Relaxed point defects in TlSc3O6 (Ia-3)

Each is one defect in a periodic cell, named by the atoms that it adds and removes. Nearby atoms may have rearranged, and its site needn't be the most stable one. Unless it was free, the lattice is the bulk crystal's, which may come from another functional.

One O vacancy (O47Sc24Tl8), relaxed in r2SCAN:
79
Lattice="0 0 -10.0333 0 10.0333 0 10.0333 0 0" pbc="T T T"
Sc 2.48 4.651 -9.966
Sc 7.539 5.316 -10.032
Sc 4.986 2.504 -9.737
Sc 10.029 7.501 -9.717
O 3.62 1.108 -9.075
O 6.499 3.835 -9.008
O 1.475 6.193 -9.016
O 8.558 8.835 -9.041
O 9.022 1.455 -8.859
O 6.04 6.492 -8.88
O 4.007 8.485 -8.914
O 1.033 3.545 -8.838
O 6.209 1.008 -8.579
O 3.874 4.037 -8.591
O 8.864 6.001 -8.564
O 1.185 9.028 -8.57
Sc 4.73 9.915 -7.73
Sc 5.317 5.042 -7.558
Sc 9.732 0.019 -7.523
Tl 7.53 2.52 -7.545
Sc 0.352 4.947 -7.534
Tl 7.556 7.494 -7.523
Tl 2.467 7.556 -7.516
Tl 3.051 2.487 -6.985
O 8.83 4.008 -6.488
O 3.825 6.101 -6.504
O 6.193 9.01 -6.538
O 1.107 0.951 -6.401
O 5.956 3.516 -6.189
O 1.007 6.513 -6.19
O 9.012 8.568 -6.196
O 8.514 1.192 -6.051
O 3.579 9.05 -6.103
O 1.416 3.881 -5.966
O 6.467 6.195 -6.022
Sc 0.004 2.498 -5.35
Sc 5.005 7.566 -5.354
Sc 2.343 0.236 -4.972
Sc 7.533 4.716 -5.023
Sc 2.474 5.368 -5.014
Sc 7.512 9.732 -5.045
Sc 9.996 7.51 -4.711
Sc 5.1 2.641 -4.576
O 6.497 1.201 -4.011
O 3.544 3.891 -3.994
O 8.542 6.188 -4.01
O 1.436 8.813 -3.989
O 6.018 8.585 -3.869
O 0.971 1.465 -3.798
O 8.996 3.537 -3.839
O 3.987 6.537 -3.849
O 3.848 1.057 -3.739
O 8.832 9.028 -3.557
O 6.192 4.028 -3.525
O 1.154 6.029 -3.537
Sc 5.307 0.013 -2.549
Tl 2.498 2.508 -2.534
Tl 7.565 2.491 -2.483
Sc 9.72 4.993 -2.496
Sc 4.667 5.05 -2.492
Tl 2.475 7.49 -2.462
Tl 7.522 7.534 -2.515
Sc 0.273 10.025 -2.474
O 8.854 0.983 -1.452
O 1.179 3.995 -1.481
O 6.198 6.021 -1.488
O 3.815 9.05 -1.528
O 6.018 1.478 -1.214
O 3.991 3.522 -1.204
O 9.018 6.477 -1.184
O 0.986 8.552 -1.176
O 1.477 1.174 -1.023
O 8.577 3.824 -0.989
O 3.547 6.172 -1.009
O 6.468 8.863 -1.042
Sc 5.029 7.491 -0.358
Sc 0.052 2.524 -0.247
Sc 7.536 0.297 -0.006
Sc 2.505 9.749 -0.019
